Relaxed structures from a DFT study of these cases:
- an O vacancy near the interface of amorphous HfO2 on amorphous InGaZn4O7
- an O vacancy with 2 Al in place of 2 Hf beside it near the interface of amorphous HfO2 on amorphous InGaZn4O7

They can include metastable forms and reference structures, such as a clean host or a free molecule. Learned potentials proposed many of the starting structures, and made any amorphous part.

A periodic cell (Al2Ga11Hf38In11O156Zn44), relaxed in r2SCAN:
262
Lattice="11 0 0 0 11 0 0 0 26.5684" pbc="T T T"
O 4.374 8.682 0.043
O 3.006 6.495 0.51
O 0.017 7.16 0.591
O 6.79 9.009 0.846
In 1.467 2.579 0.887
O 9.734 9.533 0.924
Zn 0.155 10.847 1.091
Zn 7.372 7.162 1.167
O 6.191 5.607 1.282
Zn 2.829 8.402 1.284
Zn 5.918 1.844 1.4
O 1.311 4.568 1.423
O 5.17 0.024 1.524
O 1.866 10.02 1.45
In 7.982 10.557 1.559
Zn 4.391 6.01 1.863
O 10.868 1.619 2.038
Zn 3.326 0.078 2.187
Zn 10.22 7.921 2.238
O 7.793 1.466 2.339
Zn 5.563 9.182 2.445
O 2.626 1.882 2.499
O 5.356 3.314 2.502
O 8.897 4.13 2.691
Zn 6.912 4.397 2.69
O 4.25 7.846 2.73
Ga 9.302 2.369 2.813
O 8.456 7.26 2.812
Zn 1.482 5.19 3.211
O 7.088 9.929 3.545
O 3.47 5.478 3.583
O 0.124 6.49 3.693
Zn 1.006 1.845 3.771
In 3.759 3.244 3.751
O 10.329 9.142 3.948
O 4.011 10.546 4.008
In 9.05 5.69 4.159
Zn 5.826 0.198 4.366
O 1.738 3.558 4.439
Ga 3.771 7.151 4.438
O 10.004 1.845 4.524
Zn 8.238 8.674 4.484
O 7.082 4.854 4.622
O 2.256 8.306 4.632
Ga 0.459 7.913 4.826
Zn 10.198 10.905 4.753
O 5.057 2.043 4.995
O 1.321 0.276 5.144
Ga 2.795 10.002 5.218
Zn 6.399 3.326 5.514
O 5.121 7.398 5.637
O 8.292 7.161 5.705
O 10.045 4.897 5.887
Zn 1.036 4.621 5.978
Zn 9.601 3.001 6.142
Zn 6.54 6.11 6.12
O 8.948 10.353 6.128
O 6.071 10.775 6.34
O 2.3 5.945 6.522
O 0.1 7.888 6.615
Zn 4.693 1.21 6.715
Ga 1.231 1.275 6.735
O 7.82 2.356 6.721
Zn 5.423 8.928 6.813
O 5.418 4.508 6.912
O 3.429 9.501 6.902
Ga 7.712 0.443 6.969
O 0.484 2.919 6.986
In 9.498 6.498 7.366
Zn 10.218 9.519 7.414
O 2.906 1.072 7.472
Zn 3.744 5.184 7.554
Zn 1.951 7.465 7.703
O 0.165 0.223 7.806
O 7.698 5.45 8.043
O 5.369 1.928 8.359
In 6.67 3.56 8.425
O 6.395 8.211 8.411
Ga 2.8 10.364 8.518
O 7.764 0.143 8.769
Zn 0.756 3.809 8.787
O 10.78 5.501 8.762
O 9.487 8.296 8.794
O 1.581 8.988 8.868
O 2.72 3.983 9.006
O 3.588 6.747 8.974
Zn 3.532 2.233 9.285
Zn 4.681 8.245 9.547
Ga 0.371 0.819 9.551
O 4.309 10.127 9.644
Zn 5.848 0.525 9.712
In 6.762 6.353 9.684
O 2.174 0.671 9.927
In 7.796 9.186 9.855
O 10.89 2.507 9.966
O 5.462 4.733 10.149
O 7.522 2.941 10.326
In 0.074 8.822 10.344
Zn 8.424 1.197 10.439
O 10.217 10.726 10.429
In 3.4 5.333 10.545
Ga 10.378 5.895 10.493
O 4.629 1.682 10.868
O 8.51 6.051 10.896
O 6.091 7.895 10.97
O 0.72 7.012 11.092
O 7.148 10.774 11.145
Zn 5.721 3.165 11.467
Zn 8.492 4.17 11.488
O 9.077 8.606 11.574
In 3.466 10.983 11.584
O 10.496 4.567 11.754
Zn 10.844 2.648 11.894
O 1.709 9.672 12.022
O 2.477 4.384 12.239
O 3.797 6.785 12.195
O 9.317 1.407 12.301
Zn 9.447 10.402 12.274
Zn 2.1 7.793 12.38
Zn 8.453 7.111 12.701
Ga 5.254 7.857 12.715
O 4.763 9.694 12.743
Zn 6.515 10.599 12.938
Zn 0.729 5.176 13.141
O 5.194 3.846 13.239
O 8.101 3.871 13.305
O 3.592 1.09 13.392
Zn 2.559 2.702 13.362
Zn 3.779 5.209 13.516
O 6.647 6.852 13.538
O 6.735 1.377 13.711
O 0.632 2.97 13.656
Ga 8.415 2.157 13.782
Zn 1.131 10.362 13.751
O 1.399 6.87 13.945
O 10.195 9.697 13.929
Zn 6.674 4.798 14.174
O 9.601 6.303 14.241
O 7.215 9.442 14.35
Zn 10.726 7.847 14.491
Hf 5.085 2.149 14.724
Zn 4.126 10.063 14.678
O 4.588 8.028 14.794
O 2.309 9.375 15.006
O 9.562 1.417 15.099
O 1.109 0.589 15.237
Al 0.268 2.112 15.157
O 3.343 2.989 15.254
O 3.219 5.521 15.305
Hf 8.793 10.235 15.423
Hf 6.569 7.779 15.548
Al 9.115 5.501 15.77
O 7.335 5.805 15.827
Hf 2.563 7.377 15.765
O 4.866 0.495 15.914
O 6.154 3.404 15.89
O 9.131 3.762 15.912
O 8.518 8.294 16.205
O 0.63 7.823 16.295
O 7.637 0.593 16.477
O 0.938 3.08 16.505
O 10.334 9.931 16.595
Hf 2.739 4.167 16.764
Hf 1.362 10.201 16.793
O 5.283 6.706 17.023
O 6.036 9.197 17.03
Hf 8.717 2.322 17.186
Hf 6.271 4.886 17.415
O 9.67 6.044 17.391
O 2.904 8.738 17.362
Hf 5.958 0.207 17.608
Hf 10.116 8.049 17.637
O 2.28 6.022 17.654
O 1.944 0.72 17.895
O 4.472 4.143 17.98
O 10.053 0.992 18.101
Hf 4.644 8.229 18.166
Hf 0.736 2.189 18.439
O 7.456 3.422 18.371
O 10.042 3.412 18.467
O 0.302 9.576 18.705
O 2.119 3.683 18.801
O 7.33 6.012 18.849
O 4.793 10.107 18.906
O 7.521 0.616 18.983
O 8.673 8.858 18.951
O 5.135 1.626 19.104
Hf 9.047 4.989 19.251
O 0.283 7.164 19.36
Hf 1.693 5.735 19.614
Hf 9.331 10.753 19.581
Hf 4.033 3.259 19.838
O 5.579 7.661 19.854
O 2.792 7.523 20.301
Hf 7.585 7.821 20.329
Hf 1.042 8.841 20.381
Hf 4.348 0.115 20.52
O 0.656 1.981 20.466
Hf 7.119 2.134 20.469
O 10.87 4.793 20.601
O 2.41 10.361 20.588
O 8.453 3.797 20.793
O 3.094 4.796 20.839
O 8.973 6.524 20.789
O 8.989 1.325 20.864
O 5.703 3.642 20.89
O 3.285 1.777 21.074
O 10.816 10.429 21.071
O 8.229 9.623 21.343
O 6.131 0.594 21.394
Hf 10.152 2.864 21.507
Hf 4.511 7.573 21.623
Hf 1.575 0.761 21.869
O 4.69 9.626 21.863
O 10.848 8.11 22.11
O 6.581 7.933 22.215
Hf 10.242 5.988 22.282
O 1.339 6.121 22.278
O 4.913 5.78 22.408
O 7.278 2.518 22.685
Hf 6.547 10.094 22.727
O 10.803 1.265 22.916
O 1.567 3.327 22.907
Hf 6.338 4.277 22.873
Hf 2.893 4.756 22.892
Hf 9.853 10.021 22.907
O 1.513 9.85 23.04
O 10.119 4.123 23.134
O 7.893 5.681 23.166
O 3.453 7.778 23.343
O 8.218 0.037 23.547
Hf 1.411 7.81 23.529
O 4.49 3.514 23.583
O 2.344 1.08 23.791
O 8.797 8.446 23.888
O 5.645 0.611 24.239
Hf 7.188 7.239 24.226
Hf 0.49 2.537 24.507
O 10.896 6.778 24.533
O 6.016 8.972 24.501
Hf 7.592 1.656 24.623
O 2.462 5.819 24.657
O 10.741 9.781 24.792
Hf 4.008 1.992 24.862
O 7.198 3.791 24.907
Zn 9.109 4.216 24.892
O 9.453 2.189 24.991
O 5.593 6.177 25.105
Hf 1.813 10.516 25.053
Hf 3.923 7.275 25.314
O 2.022 8.483 25.379
O 2.363 3.007 25.618
O 10.958 4.189 25.685
Hf 9.889 8.181 25.727
O 3.614 0.135 25.815
O 8.261 7 25.968
Hf 5.521 10.288 26.048
O 0.764 0.975 26.051
Zn 5.95 4.504 26.235
O 7.239 0.496 26.318
O 5.206 2.666 26.299
Hf 1.13 5.715 26.311

A periodic cell (Al2Ga11Hf38In11O156Zn44), relaxed in r2SCAN:
262
Lattice="11 0 0 0 11 0 0 0 26.5684" pbc="T T T"
O 4.383 8.633 0.116
O 10.959 7.133 0.532
O 2.964 6.468 0.621
In 1.441 2.532 0.853
O 6.755 8.952 0.915
O 9.696 9.49 0.861
Zn 0.105 10.805 1.023
Zn 7.324 7.088 1.095
O 6.151 5.54 1.336
O 1.863 9.981 1.266
O 1.265 4.5 1.44
Zn 2.843 8.362 1.417
Zn 5.88 1.789 1.482
O 5.165 10.971 1.523
In 7.968 10.474 1.631
O 10.807 1.573 2.007
Zn 4.384 5.975 1.968
Zn 3.295 0.045 2.092
Zn 10.101 7.886 2.156
O 7.75 1.41 2.337
O 2.585 1.829 2.463
Zn 5.507 9.099 2.496
O 5.326 3.239 2.6
O 8.842 4.095 2.662
Zn 6.868 4.339 2.715
Ga 9.247 2.337 2.788
O 8.373 7.22 2.77
O 4.187 7.777 2.849
Zn 1.41 5.15 3.205
O 3.39 5.392 3.599
O 0.039 6.46 3.622
O 6.984 9.916 3.59
Zn 0.931 1.785 3.693
In 3.672 3.179 3.766
O 10.181 9.139 3.885
O 3.904 10.53 3.953
In 8.972 5.679 4.111
Zn 5.695 0.168 4.397
O 1.643 3.492 4.402
O 9.887 1.821 4.518
O 2.116 8.299 4.515
Zn 8.143 8.687 4.532
O 7.038 4.796 4.646
Ga 3.566 7.018 4.577
Ga 0.326 7.913 4.727
Zn 10.043 10.886 4.754
O 1.167 0.213 5.008
O 4.957 1.996 5.04
Ga 2.67 9.982 5.134
Zn 6.319 3.269 5.477
O 8.168 7.131 5.661
O 4.989 7.308 5.7
O 9.957 4.89 5.835
Zn 0.959 4.659 5.886
Zn 9.471 2.999 6.111
Zn 6.441 6.052 6.103
O 8.765 10.253 6.091
O 2.311 6.03 6.277
O 5.9 10.761 6.384
O 10.98 7.835 6.515
Ga 1.085 1.288 6.556
O 7.683 2.308 6.75
Zn 4.614 1.26 6.802
Zn 5.288 8.889 6.784
O 3.225 9.344 6.82
O 0.417 2.95 6.86
O 5.245 4.415 6.875
Ga 7.588 0.375 6.969
O 2.76 0.958 7.199
In 9.358 6.5 7.301
Zn 10.169 9.465 7.36
O 10.86 0.319 7.547
Zn 3.639 5.267 7.51
Zn 1.931 7.612 7.489
O 7.521 5.452 7.975
Ga 2.584 10.393 8.345
In 6.464 3.566 8.415
O 6.258 8.265 8.401
O 5.06 1.949 8.576
Zn 0.605 3.805 8.638
O 10.626 5.477 8.635
O 1.257 9.097 8.629
O 9.325 8.295 8.744
O 7.502 0.15 8.781
O 2.538 4.106 8.926
O 3.415 6.88 8.898
Ga 0.031 0.866 9.298
Zn 3.229 2.331 9.328
Zn 4.551 8.373 9.528
O 4.04 10.245 9.538
O 1.869 0.783 9.603
In 6.643 6.423 9.614
Zn 5.634 0.447 9.703
O 10.573 2.565 9.71
In 7.698 9.288 9.894
O 5.269 4.828 10.046
O 9.887 10.813 10.244
O 7.244 2.952 10.337
In 10.901 8.759 10.257
Ga 10.248 5.768 10.373
Zn 8.245 1.25 10.516
In 3.174 5.465 10.482
O 8.419 6.061 10.81
O 6.027 8.01 10.908
O 0.569 6.879 11.026
O 3.879 2.037 11.207
O 6.838 10.942 11.198
In 2.803 0.054 11.423
Zn 5.475 3.285 11.366
Zn 8.391 4.123 11.391
Zn 10.972 2.579 11.639
O 9.009 8.739 11.553
O 1.242 9.629 11.614
O 10.422 4.453 11.703
O 3.794 6.695 12.137
O 2.212 4.543 12.226
Zn 2.283 8.139 12.201
Zn 9.66 10.56 12.184
O 9.292 1.652 12.287
O 3.917 9.401 12.284
O 1.283 1.405 12.499
Zn 8.45 7.171 12.579
Ga 5.136 7.935 12.585
Zn 2.728 2.697 12.788
Zn 0.56 5.723 12.805
Zn 6.453 0.088 13.069
O 5.118 3.981 13.193
O 8 4.2 13.211
Zn 3.551 5.231 13.526
O 6.627 7.084 13.458
O 4.692 0.713 13.63
O 1.486 7.253 13.742
Ga 8.689 2.6 13.874
O 10.191 10.009 13.924
Zn 6.543 5.127 13.997
O 9.806 6.526 14.005
Zn 0.442 0.643 14.087
O 7.032 1.772 14.078
Zn 3.885 10.143 14.198
Zn 10.837 8.217 14.314
O 7.142 9.714 14.323
O 4.563 8.252 14.601
Hf 5.222 2.421 14.708
O 3.201 2.674 14.664
O 2.155 9.731 14.91
O 9.652 1.347 15.022
O 3.154 5.791 15.324
O 9.465 3.811 15.356
Hf 2.607 7.761 15.431
Hf 8.729 10.458 15.399
Al 9.26 5.575 15.457
Hf 6.609 7.987 15.452
O 7.491 5.909 15.645
O 1.308 1.005 15.722
O 5.408 4.123 15.964
O 8.512 8.419 16.111
Al 2.818 1.793 16.225
O 0.713 7.991 16.21
O 4.647 1.327 16.444
O 7.744 0.822 16.622
O 10.298 10.066 16.595
Hf 1.348 10.276 16.842
Hf 9.312 2.396 16.87
O 5.44 6.83 16.913
O 5.95 9.381 16.903
Hf 3.619 4.838 17.033
O 2.397 3.292 17.078
O 9.805 6.094 17.1
O 2.968 8.869 17.213
Hf 6.654 5.113 17.43
Hf 10.136 8.077 17.487
Hf 6.023 0.351 17.699
O 7.999 3.669 17.712
O 2.264 0.841 17.908
O 10.651 3.664 18.001
Hf 4.623 8.232 18.131
O 10.33 1.183 18.24
O 3.032 6.282 18.276
O 5.049 4.404 18.511
Hf 1.129 2.407 18.595
O 0.407 9.553 18.638
O 7.719 6.165 18.799
O 8.841 8.83 18.93
O 4.88 10.118 18.931
O 7.572 0.457 19.104
Hf 9.47 5.027 19.105
O 5.342 1.695 19.313
O 0.397 7.036 19.319
O 2.361 3.852 19.508
Hf 9.491 10.762 19.509
O 5.66 7.584 19.794
Hf 4.3 3.364 20.123
Hf 1.873 5.779 20.057
O 8.675 3.55 20.264
Hf 7.731 7.78 20.287
Hf 1.108 8.833 20.361
O 0.729 1.99 20.526
O 2.474 10.401 20.544
Hf 4.427 0.039 20.602
Hf 7.254 1.944 20.597
O 10.918 4.726 20.642
O 2.773 7.647 20.659
O 9.103 1.135 20.937
O 9.012 6.422 20.909
O 10.936 10.395 21.048
O 3.44 1.748 21.195
O 5.997 3.544 21.155
O 3.706 5.197 21.206
O 8.379 9.575 21.319
Hf 10.14 2.793 21.528
O 6.18 0.552 21.582
Hf 4.715 7.35 21.639
Hf 1.672 0.747 21.896
O 4.764 9.468 21.855
O 6.742 7.972 22.148
O 10.98 8.046 22.055
O 1.416 5.96 22.267
Hf 10.24 5.948 22.441
O 7.827 2.54 22.665
O 5.771 5.914 22.7
Hf 9.898 9.929 22.82
Hf 6.636 9.985 22.77
O 10.898 1.208 22.93
O 1.767 3.274 22.927
O 1.707 9.774 23.018
O 10.324 3.984 23.147
Hf 6.556 4.115 23.054
Hf 2.977 4.72 23.113
O 8.303 5.501 23.45
O 3.608 7.335 23.35
Hf 1.576 7.756 23.429
O 4.629 3.511 23.647
O 8.299 10.922 23.581
O 2.39 1.025 23.835
O 8.831 8.312 23.775
Hf 7.132 7.088 24.109
O 5.74 0.607 24.294
O 10.979 6.759 24.441
Hf 0.574 2.493 24.488
O 6.063 8.89 24.514
Hf 7.767 1.506 24.707
O 10.799 9.71 24.722
O 2.478 5.696 24.815
Hf 4.08 1.915 24.891
Zn 9.17 4.166 24.879
O 7.217 3.586 25.01
O 9.568 2.125 25.073
Hf 1.862 10.44 25.071
O 5.625 6.117 25.277
O 2.144 8.404 25.273
Hf 3.935 7.174 25.454
O 2.412 2.946 25.61
Hf 9.869 8.13 25.622
O 0.001 4.144 25.693
O 3.679 0.063 25.801
O 8.211 7.018 25.91
O 0.805 0.923 26.043
Hf 5.569 10.204 26.085
O 7.331 0.365 26.339
Zn 5.925 4.405 26.3
O 5.146 2.61 26.408
Hf 1.107 5.674 26.374

A periodic cell (Al2Ga11Hf38In11O156Zn44), relaxed in HSE06:
262
Lattice="11 0 0 0 11 0 0 0 26.5684" pbc="T T T"
O 4.41 8.688 0.101
O 10.966 7.161 0.546
O 2.977 6.531 0.625
In 1.464 2.564 0.849
O 6.795 8.995 0.866
O 9.718 9.529 0.875
Zn 0.145 10.836 1.024
Zn 7.343 7.117 1.085
O 6.17 5.56 1.309
Zn 5.893 1.832 1.432
Zn 2.864 8.413 1.383
O 1.879 10.019 1.359
O 5.179 0.013 1.487
O 1.332 4.527 1.454
In 7.983 10.525 1.571
Zn 4.397 5.987 1.933
O 10.845 1.615 2.004
Zn 3.326 0.096 2.11
Zn 10.131 7.917 2.182
O 7.783 1.442 2.286
Zn 5.549 9.169 2.43
O 2.606 1.874 2.461
O 5.332 3.267 2.575
O 8.856 4.106 2.678
Zn 6.878 4.364 2.704
Ga 9.274 2.351 2.772
O 8.399 7.227 2.777
O 4.258 7.82 2.794
Zn 1.452 5.163 3.231
O 3.433 5.441 3.612
O 7.036 9.938 3.556
Zn 0.96 1.81 3.702
O 0.06 6.444 3.657
In 3.703 3.202 3.757
O 10.244 9.117 3.917
O 3.943 10.523 3.95
In 8.988 5.674 4.12
Zn 5.732 0.164 4.393
O 1.692 3.506 4.42
O 9.909 1.808 4.494
Ga 3.689 7.109 4.468
Zn 8.172 8.65 4.469
O 7.043 4.805 4.637
O 2.166 8.272 4.553
Ga 0.371 7.878 4.766
Zn 10.082 10.876 4.752
O 1.227 0.233 5.023
O 4.977 2.016 5.025
Ga 2.7 9.979 5.121
Zn 6.335 3.286 5.506
O 8.195 7.121 5.668
O 5.018 7.332 5.688
O 9.945 4.86 5.839
Zn 0.94 4.595 5.927
Zn 9.485 2.966 6.1
Zn 6.456 6.055 6.097
O 8.805 10.28 6.098
O 2.222 5.929 6.445
O 5.943 10.771 6.373
O 10.976 7.804 6.539
Ga 1.126 1.251 6.598
Zn 4.63 1.251 6.774
O 7.703 2.306 6.759
Zn 5.31 8.903 6.801
O 3.278 9.423 6.807
O 0.393 2.883 6.885
O 5.292 4.415 6.909
Ga 7.615 0.386 6.964
O 2.796 1.023 7.294
In 9.374 6.449 7.308
Zn 10.125 9.416 7.361
Zn 3.64 5.186 7.525
O 10.979 0.196 7.585
Zn 1.874 7.469 7.6
O 7.55 5.424 8.012
Ga 2.601 10.335 8.35
O 6.285 8.245 8.41
O 5.144 1.921 8.549
In 6.503 3.548 8.45
Zn 0.597 3.736 8.682
O 10.564 5.38 8.681
O 1.353 8.976 8.712
O 7.571 0.124 8.77
O 9.346 8.23 8.764
O 3.466 6.792 8.949
O 2.542 4.019 8.958
Ga 0.076 0.761 9.335
Zn 3.252 2.231 9.267
Zn 4.571 8.306 9.532
O 4.08 10.186 9.531
Zn 5.662 0.391 9.647
O 1.901 0.661 9.627
In 6.671 6.36 9.638
O 10.597 2.449 9.744
In 7.717 9.228 9.86
O 5.313 4.76 10.054
In 10.934 8.711 10.296
O 9.93 10.693 10.25
O 7.296 2.947 10.408
Ga 10.186 5.691 10.412
Zn 8.238 1.21 10.465
In 3.249 5.356 10.483
O 8.38 5.96 10.907
O 6.037 7.904 10.897
O 0.497 6.816 11.031
O 3.935 1.949 11.143
O 6.842 10.851 11.148
Zn 5.49 3.193 11.367
In 2.905 10.954 11.394
Zn 8.378 4.086 11.601
O 8.965 8.659 11.553
Zn 10.954 2.459 11.682
O 10.431 4.365 11.746
O 1.294 9.566 11.682
O 2.268 4.432 12.184
O 3.754 6.599 12.161
Zn 2.292 8.05 12.246
Zn 9.509 10.47 12.178
O 9.247 1.518 12.273
O 3.984 9.291 12.276
O 1.34 1.283 12.413
Ga 5.131 7.799 12.548
Zn 8.366 7.152 12.646
Zn 2.747 2.572 12.726
Zn 0.676 5.598 12.722
Zn 6.275 10.934 12.98
O 5.169 3.909 13.191
O 8.151 4.089 13.494
O 6.541 6.984 13.481
O 4.505 0.65 13.551
Zn 3.56 5.09 13.563
O 1.377 7.143 13.731
Ga 8.526 2.332 13.817
Zn 0.844 0.078 13.855
O 6.86 1.613 13.909
O 10.139 9.984 13.915
Zn 6.55 5.025 14.13
O 9.605 6.503 14.149
Zn 3.892 10.027 14.219
Zn 10.722 8.109 14.317
O 7.052 9.653 14.291
O 3.159 2.725 14.623
Hf 5.131 2.318 14.703
O 4.471 8.18 14.654
O 2.066 9.638 14.752
O 9.426 1.563 15.213
O 3.089 5.75 15.317
Hf 2.512 7.698 15.413
Hf 8.644 10.45 15.363
O 1.335 0.895 15.536
Hf 6.448 7.971 15.51
Al 9.029 5.681 15.64
O 7.304 6.083 15.747
O 5.416 4.034 15.924
O 8.414 8.51 16.135
Al 2.682 1.833 16.182
O 8.507 4.059 16.24
O 0.631 8.042 16.175
O 4.489 1.251 16.395
O 7.502 0.67 16.547
O 10.237 10.143 16.562
Hf 1.285 10.28 16.792
O 5.79 9.28 16.948
O 2.304 3.339 17.047
O 5.262 6.685 16.985
Hf 8.919 2.28 17.116
Hf 3.617 4.876 17.061
O 2.886 8.873 17.132
O 9.802 6.21 17.158
Hf 6.732 4.798 17.426
Hf 10.04 8.19 17.442
Hf 5.847 0.264 17.709
O 2.05 0.896 17.845
O 10.435 3.684 18.099
O 7.354 2.956 18.236
Hf 4.454 8.091 18.178
O 10.191 1.181 18.293
O 2.97 6.318 18.292
O 4.982 4.339 18.495
Hf 0.976 2.473 18.588
O 0.334 9.524 18.617
O 7.711 5.961 18.798
O 8.762 8.787 18.931
O 7.464 0.341 19.038
O 4.719 10.04 18.952
Hf 9.62 5.257 19.21
O 5.154 1.631 19.269
O 0.32 6.96 19.373
O 2.287 3.884 19.485
Hf 9.369 10.733 19.56
O 5.641 7.558 19.803
Hf 4.213 3.354 20.117
Hf 1.86 5.783 20.136
Hf 7.224 2.084 20.289
O 8.686 3.725 20.326
Hf 7.675 7.779 20.292
Hf 1.071 8.867 20.352
O 0.626 2.055 20.532
O 2.396 10.434 20.529
Hf 4.38 0.07 20.591
O 2.772 7.699 20.601
O 8.985 1.217 20.831
O 10.946 4.785 20.771
O 9.013 6.511 20.947
O 10.879 10.421 21.048
O 5.941 3.517 21.113
O 3.36 1.762 21.196
O 3.675 5.199 21.202
O 8.365 9.605 21.293
O 6.188 0.62 21.447
Hf 10.001 2.833 21.582
Hf 4.712 7.429 21.649
Hf 1.596 0.796 21.854
O 4.732 9.524 21.876
O 6.721 8.057 22.14
O 10.987 8.077 22.063
O 1.445 6.035 22.306
Hf 10.243 5.985 22.484
O 7.921 2.636 22.647
O 5.791 5.964 22.661
Hf 6.615 10.116 22.703
Hf 9.899 9.927 22.843
O 10.86 1.249 22.937
O 1.795 3.367 22.978
Hf 6.589 4.146 22.975
O 1.668 9.82 23.005
Hf 3.014 4.793 23.142
O 10.341 4.026 23.205
O 3.593 7.351 23.347
O 8.306 5.556 23.43
Hf 1.565 7.807 23.45
O 4.659 3.568 23.629
O 8.307 10.956 23.555
O 2.358 1.084 23.797
O 8.86 8.328 23.776
Hf 7.13 7.147 24.084
O 5.759 0.663 24.221
Hf 0.58 2.551 24.478
O 10.995 6.796 24.465
O 6.079 8.955 24.479
Hf 7.786 1.564 24.66
O 10.809 9.723 24.731
Hf 4.077 1.966 24.845
Zn 9.17 4.198 24.894
O 2.491 5.745 24.854
O 7.213 3.635 24.956
Hf 1.863 10.507 25.022
O 9.57 2.169 25.094
O 5.625 6.186 25.253
O 2.176 8.48 25.266
Hf 3.938 7.231 25.452
O 2.427 2.968 25.614
Hf 9.872 8.153 25.642
O 3.697 0.1 25.728
O 0.015 4.17 25.737
O 8.219 7.043 25.893
O 0.823 0.956 26.041
Hf 5.588 10.25 26.034
Zn 5.933 4.45 26.243
O 7.327 0.42 26.294
O 5.155 2.645 26.358
Hf 1.12 5.698 26.397
